Relaxed structures from a DFT study of chain-C6 adsorbed on Ni/Si-terminated NiSi(111)

They can include metastable forms and reference structures, such as a clean host or a free molecule. Learned potentials proposed many of the starting structures, and made any amorphous part.

A slab (C6Ni42Si48), relaxed in rev-vdW-DF2 with the first 51 atoms held:
96
Lattice="12.2077 0 0 -3.6401 9.4845 0 0 0 22.5" pbc="T T F"
Si 10.925 0.632 6
Si 5.643 3.794 6
Si 0.36 6.955 6
Ni 10.224 2.833 6.214
Ni 4.942 5.995 6.214
Ni -0.341 9.156 6.214
Si 5.426 0.475 6.349
Si 0.144 3.637 6.349
Si 7.069 6.798 6.349
Si 1.746 1.488 6.425
Si 8.671 4.65 6.425
Si 3.389 7.811 6.425
Ni 3.874 2.291 6.56
Ni -1.409 5.453 6.56
Ni 5.516 8.614 6.56
Si 8.455 1.331 6.774
Si 3.172 4.492 6.774
Si -2.11 7.654 6.774
Ni 6.365 2.25 7.511
Ni 1.083 5.412 7.511
Ni 8.008 8.573 7.511
Ni -0.119 1.743 7.78
Ni 6.806 4.905 7.78
Ni 1.523 8.066 7.78
Si 9.998 2.662 8.517
Si 4.716 5.824 8.517
Si -0.567 8.985 8.517
Ni 2.372 1.702 8.731
Ni 9.297 4.863 8.731
Ni 4.015 8.025 8.731
Si 6.102 0.357 8.942
Si 4.499 2.505 8.866
Si 0.82 3.518 8.942
Si -0.783 5.667 8.866
Si 7.745 6.68 8.942
Si 6.142 8.828 8.866
Ni 8.229 1.16 9.077
Ni 2.947 4.321 9.077
Ni -2.336 7.483 9.077
Si 0.603 0.2 9.291
Si 7.528 3.361 9.291
Si 2.246 6.522 9.291
Ni 10.721 1.119 10.028
Ni 5.438 4.28 10.028
Ni 0.156 7.441 10.028
Ni 4.236 0.612 10.297
Ni -1.046 3.773 10.297
Ni 5.879 6.934 10.297
Si 2.147 1.531 11.033
Si 9.072 4.692 11.033
Si 3.789 7.854 11.033
Ni 6.711 0.552 11.244
Ni 1.43 3.709 11.246
Ni 8.354 6.897 11.251
Si 8.845 1.365 11.4
Si 3.597 4.458 11.389
Si -0.135 5.538 11.438
Si -1.706 7.66 11.45
Si 5.215 2.365 11.475
Si 6.774 8.708 11.49
Ni 7.332 3.208 11.609
Ni 2.039 6.305 11.592
Ni -3.268 9.466 11.558
Si -0.339 2.21 11.814
Si 6.632 5.402 11.812
Si 1.298 8.521 11.905
Ni 9.812 3.115 12.453
Ni 4.503 6.307 12.456
Ni -0.804 9.457 12.526
Ni 3.296 2.562 12.783
Ni -1.947 5.781 12.814
Ni 4.851 8.999 12.852
Si 6.478 0.303 13.63
Si 1.238 3.311 13.593
Ni 0.593 5.575 13.589
Si 7.864 6.87 13.604
Ni 5.826 2.574 13.729
Ni 7.196 9.012 13.753
Si 0.721 0.363 13.908
Si 2.842 5.95 13.852
Si 9.389 1.377 14.021
Si 7.974 3.355 14.007
Ni 6.252 5.1 13.958
Ni -0.626 2.078 14.083
Si 4.24 4.151 14.17
Ni 0.942 8.39 14.243
Si 4.157 1.109 14.288
Si 5.581 7.309 14.31
C 9.301 4.588 14.509
C 9.193 6.023 14.562
Si -1.258 8.461 14.595
Si -1.17 4.043 14.943
C -1.804 6.692 14.874
C 1.805 6.817 15.06
C -0.66 5.888 15.264
C 0.532 6.648 15.338

A slab (C6Ni42Si48), relaxed in rev-vdW-DF2 with the first 51 atoms held:
96
Lattice="12.2077 0 0 -3.6401 9.4845 0 0 0 22.5" pbc="T T F"
Si 10.925 0.632 6
Si 5.643 3.794 6
Si 0.36 6.955 6
Ni 10.224 2.833 6.214
Ni 4.942 5.995 6.214
Ni -0.341 9.156 6.214
Si 5.426 0.475 6.349
Si 0.144 3.637 6.349
Si 7.069 6.798 6.349
Si 1.746 1.488 6.425
Si 8.671 4.65 6.425
Si 3.389 7.811 6.425
Ni 3.874 2.291 6.56
Ni -1.409 5.453 6.56
Ni 5.516 8.614 6.56
Si 8.455 1.331 6.774
Si 3.172 4.492 6.774
Si -2.11 7.654 6.774
Ni 6.365 2.25 7.511
Ni 1.083 5.412 7.511
Ni 8.008 8.573 7.511
Ni -0.119 1.743 7.78
Ni 6.806 4.905 7.78
Ni 1.523 8.066 7.78
Si 9.998 2.662 8.517
Si 4.716 5.824 8.517
Si -0.567 8.985 8.517
Ni 2.372 1.702 8.731
Ni 9.297 4.863 8.731
Ni 4.015 8.025 8.731
Si 6.102 0.357 8.942
Si 4.499 2.505 8.866
Si 0.82 3.518 8.942
Si -0.783 5.667 8.866
Si 7.745 6.68 8.942
Si 6.142 8.828 8.866
Ni 8.229 1.16 9.077
Ni 2.947 4.321 9.077
Ni -2.336 7.483 9.077
Si 0.603 0.2 9.291
Si 7.528 3.361 9.291
Si 2.246 6.522 9.291
Ni 10.721 1.119 10.028
Ni 5.438 4.28 10.028
Ni 0.156 7.441 10.028
Ni 4.236 0.612 10.297
Ni -1.046 3.773 10.297
Ni 5.879 6.934 10.297
Si 2.147 1.531 11.033
Si 9.072 4.692 11.033
Si 3.789 7.854 11.033
Ni 8.379 6.908 11.195
Ni 6.681 0.547 11.263
Ni 1.405 3.742 11.302
Si 8.826 1.249 11.397
Si 3.547 4.514 11.432
Si -1.704 7.723 11.37
Si 5.164 2.383 11.468
Si -0.133 5.559 11.469
Ni 0.405 0.04 11.638
Ni 7.315 3.163 11.594
Ni 2.049 6.348 11.627
Si 6.833 8.682 11.569
Si -0.33 2.212 11.769
Si 6.677 5.389 11.757
Si 1.304 8.533 11.793
Ni 9.725 3.056 12.414
Ni 4.603 6.258 12.505
Ni -0.782 9.453 12.54
Ni 3.283 2.602 12.812
Ni -2.077 5.91 12.796
Ni 4.889 8.819 12.941
Si 6.551 0.325 13.628
Si 0.725 3.621 13.614
Si 8.192 6.734 13.584
Ni 5.817 2.515 13.695
Ni 0.144 5.781 13.695
Si 3.05 7.161 13.846
Ni 7.406 8.935 13.796
Ni 11.469 1.921 13.911
Si 4.494 4.358 13.949
Si 8.002 3.288 14.015
Ni 6.579 5.075 13.961
Ni 1.063 8.376 14.007
Si 1.101 0.535 14.11
Si 9.354 1.197 14.052
Si -1.34 7.748 14.197
Si 10.586 4.103 14.343
Si 4.174 1.071 14.372
Si 5.934 7.242 14.442
C 2.496 1.863 14.694
C 2.215 3.272 14.694
C 2.956 4.51 14.973
C 2.428 5.804 15.092
C 1.125 6.328 15.305
C 0.08 7.122 15.299

A slab (C6Ni42Si48), relaxed in rev-vdW-DF2 with the first 51 atoms held:
96
Lattice="12.2077 0 0 -3.6401 9.4845 0 0 0 22.5" pbc="T T F"
Si 10.925 0.632 6
Si 5.643 3.794 6
Si 0.36 6.955 6
Ni 10.224 2.833 6.214
Ni 4.942 5.995 6.214
Ni -0.341 9.156 6.214
Si 5.426 0.475 6.349
Si 0.144 3.637 6.349
Si 7.069 6.798 6.349
Si 1.746 1.488 6.425
Si 8.671 4.65 6.425
Si 3.389 7.811 6.425
Ni 3.874 2.291 6.56
Ni -1.409 5.453 6.56
Ni 5.516 8.614 6.56
Si 8.455 1.331 6.774
Si 3.172 4.492 6.774
Si -2.11 7.654 6.774
Ni 6.365 2.25 7.511
Ni 1.083 5.412 7.511
Ni 8.008 8.573 7.511
Ni -0.119 1.743 7.78
Ni 6.806 4.905 7.78
Ni 1.523 8.066 7.78
Si 9.998 2.662 8.517
Si 4.716 5.824 8.517
Si -0.567 8.985 8.517
Ni 2.372 1.702 8.731
Ni 9.297 4.863 8.731
Ni 4.015 8.025 8.731
Si 6.102 0.357 8.942
Si 4.499 2.505 8.866
Si 0.82 3.518 8.942
Si -0.783 5.667 8.866
Si 7.745 6.68 8.942
Si 6.142 8.828 8.866
Ni 8.229 1.16 9.077
Ni 2.947 4.321 9.077
Ni -2.336 7.483 9.077
Si 0.603 0.2 9.291
Si 7.528 3.361 9.291
Si 2.246 6.522 9.291
Ni 10.721 1.119 10.028
Ni 5.438 4.28 10.028
Ni 0.156 7.441 10.028
Ni 4.236 0.612 10.297
Ni -1.046 3.773 10.297
Ni 5.879 6.934 10.297
Si 2.147 1.531 11.033
Si 9.072 4.692 11.033
Si 3.789 7.854 11.033
Ni 6.708 0.581 11.22
Ni 1.423 3.733 11.24
Ni 8.366 6.89 11.273
Si 8.868 1.354 11.409
Si 5.126 2.424 11.44
Si 3.554 4.569 11.383
Si -1.692 7.704 11.415
Si 6.841 8.708 11.435
Si -0.106 5.545 11.466
Ni 0.414 0.023 11.603
Ni 7.301 3.133 11.562
Ni 2.028 6.394 11.649
Si -0.346 2.23 11.81
Si 6.612 5.368 11.812
Si 1.324 8.578 11.762
Ni 4.523 6.289 12.505
Ni 2.872 0.034 12.664
Ni 9.69 3.105 12.704
Ni 4.942 8.859 12.718
Ni 3.229 2.726 12.802
Ni -1.986 5.757 12.849
Si 6.376 0.734 13.503
Si 1.204 3.42 13.633
Ni 7.453 8.814 13.645
Ni 5.675 2.825 13.667
Ni 0.416 5.662 13.699
Si 8.207 6.596 13.654
Si 7.818 3.651 13.849
Ni 1.17 8.222 13.949
Si 0.964 0.124 13.991
Si 9.571 1.087 14.017
Ni -0.525 1.875 14.015
Si -1.041 7.547 13.951
Si 4.184 4.502 14.068
Ni 6.319 5.254 14.053
Si 2.561 6.168 14.061
Si 3.998 1.281 14.327
Si -1.106 4.094 14.337
Si 5.818 7.4 14.349
C 7.92 0.282 14.475
C 4.264 8.389 14.824
C 2.967 7.722 15.085
C 1.93 8.322 15.767
C 4.196 0.999 16.116
C 1.267 9.408 16.149
